Relaxed structures: P63/mmc NiAs(10-10) on Imm2 Cu2GeTe3(010)

4 cells of NiAs(10-10) on 3 of Cu2GeTe3(010), with [1-210] along [10-1]; the film is strained by +4.5% and +0.7% in the plane and −2.4% along its normal. The learned potential PET-MAD placed the film on the substrate, for up to three pairs of terminations. DFT then relaxed up to 6 Å on each side of the interface, with the rest of the substrate held and the rest of the film rigid, and the same atoms of each slab alone.

The interface (32 As, 12 Cu, 6 Ge, 32 Ni and 18 Te atoms), relaxed in r2SCAN+rVV10:
100
Lattice="4.2799 5.8861 0 -8.5597 5.8861 0 0 0 38.4" pbc="T T F"
Te -2.147 4.366 7.395
Te 2.133 4.366 7.395
Te -2.147 10.252 7.395
Cu -4.285 5.487 8.075
Cu -0.005 5.487 8.075
Cu -4.285 11.373 8.075
Ge -2.143 3.132 9.649
Ge 2.137 3.132 9.649
Ge -2.143 9.018 9.649
Te -0.003 1.495 9.695
Te -4.283 7.382 9.695
Te -0.003 7.381 9.695
Cu 0.002 0.016 11.774
Cu -4.278 5.902 11.774
Cu 0.002 5.902 11.774
Te -6.418 4.535 11.851
Te -2.139 4.535 11.851
Te 2.141 4.535 11.851
Te -0.012 1.626 13.721
Te 0.036 7.433 13.817
Te -4.229 7.476 13.792
Cu -6.393 8.8 13.824
Cu -2.079 8.796 13.788
Cu -2.151 3.004 13.94
Ge 0.018 0.066 15.782
Te -6.307 4.42 15.829
Te 2.082 4.41 15.902
Ge -0.033 6.034 16.043
Ge -4.209 6.078 16.006
Te -2.1 4.291 16.166
Te -4.312 8.001 17.948
Te 0.34 1.304 18.036
Cu -1.956 9.105 18.037
Cu -1.99 2.56 18.145
Cu 1.927 3.344 18.202
Te -0.072 7.365 18.362
As 0.664 4.075 20.07
As -5.95 4.23 20.147
As -1.544 1.274 20.189
As -3.691 7.023 20.302
Ni 0.5 6.294 21.008
Ni -1.505 3.45 21.086
Ni 2.658 4.946 21.148
Ni -3.8 4.814 21.209
Ni -5.849 6.357 21.245
Ni -1.54 7.918 21.183
Ni -3.71 9.266 21.232
Ni 0.556 1.974 21.267
As -3.645 2.627 21.948
As -7.985 5.601 21.958
As -1.607 5.63 21.983
As -5.869 8.608 21.959
As 1.552 5.652 23.085
As -0.555 2.727 23.159
As -4.802 5.613 23.182
As -2.612 8.565 23.172
Ni -0.537 0.478 24.069
Ni -2.668 1.954 24.105
Ni -4.774 3.417 24.091
Ni 1.624 3.43 24.093
Ni -6.958 4.893 24.111
Ni -0.539 4.914 24.089
Ni -2.673 6.355 24.11
Ni -4.793 7.852 24.095
As -2.667 4.164 25.08
As -6.947 7.107 25.08
As -0.527 7.107 25.08
As -4.807 10.05 25.08
As -1.596 1.22 26.134
As -5.876 4.163 26.134
As 0.544 4.163 26.134
As -3.736 7.106 26.134
Ni 0.529 1.962 27.117
Ni -1.581 3.424 27.115
Ni -3.751 4.905 27.117
Ni 2.669 4.905 27.117
Ni -5.86 6.367 27.115
Ni 0.559 6.367 27.115
Ni -1.611 7.848 27.117
Ni -3.721 9.31 27.115
As -3.736 2.694 28.008
As -8.016 5.637 28.008
As -1.596 5.637 28.008
As -5.876 8.58 28.008
As -0.528 2.692 29.278
As -4.808 5.635 29.278
As 1.612 5.635 29.278
As -2.668 8.578 29.278
Ni -0.482 0.429 29.975
Ni -2.712 2.013 29.97
Ni -4.762 3.372 29.975
Ni 1.658 3.372 29.975
Ni -6.991 4.956 29.97
Ni -0.572 4.956 29.97
Ni -2.622 6.315 29.975
Ni -4.851 7.899 29.97
As -2.667 4.162 31.035
As -6.947 7.105 31.035
As -0.527 7.105 31.035
As -4.807 10.048 31.035

The strained slab of P63/mmc NiAs(10-10) alone (32 As and 32 Ni atoms), relaxed in r2SCAN+rVV10:
64
Lattice="4.2799 5.8861 0 -8.5597 5.8861 0 0 0 24" pbc="T T F"
As -1.561 1.21 6.542
As -5.841 4.153 6.542
As 0.579 4.153 6.542
As -3.701 7.096 6.542
Ni 0.551 1.984 7.593
Ni -1.533 3.379 7.592
Ni -3.729 4.927 7.593
Ni 2.691 4.927 7.593
Ni -5.813 6.323 7.592
Ni 0.607 6.323 7.592
Ni -1.589 7.87 7.593
Ni -3.673 9.266 7.592
As -3.701 2.682 8.301
As -7.981 5.625 8.301
As -1.561 5.625 8.301
As -5.841 8.568 8.301
As -0.492 2.682 9.553
As -4.772 5.625 9.553
As 1.648 5.625 9.553
As -2.632 8.568 9.553
Ni -0.481 0.468 10.5
Ni -2.642 1.953 10.5
Ni -4.76 3.411 10.5
Ni 1.659 3.411 10.5
Ni -6.922 4.896 10.5
Ni -0.502 4.896 10.5
Ni -2.621 6.354 10.5
Ni -4.782 7.839 10.5
As -2.632 4.154 11.47
As -6.911 7.097 11.47
As -0.491 7.097 11.47
As -4.771 10.04 11.47
As -1.561 1.209 12.524
As -5.841 4.152 12.524
As 0.579 4.152 12.524
As -3.701 7.096 12.524
Ni 0.564 1.952 13.507
Ni -1.545 3.414 13.505
Ni -3.716 4.895 13.507
Ni 2.704 4.895 13.507
Ni -5.825 6.357 13.505
Ni 0.595 6.357 13.505
Ni -1.576 7.838 13.507
Ni -3.685 9.3 13.505
As -3.7 2.684 14.399
As -7.98 5.627 14.399
As -1.56 5.627 14.399
As -5.84 8.57 14.399
As -0.493 2.682 15.668
As -4.772 5.625 15.668
As 1.647 5.625 15.668
As -2.633 8.568 15.668
Ni -0.447 0.419 16.365
Ni -2.676 2.002 16.36
Ni -4.727 3.362 16.365
Ni 1.693 3.362 16.365
Ni -6.956 4.946 16.36
Ni -0.536 4.946 16.36
Ni -2.587 6.305 16.365
Ni -4.816 7.889 16.36
As -2.632 4.152 17.426
As -6.912 7.095 17.426
As -0.492 7.095 17.426
As -4.772 10.038 17.426
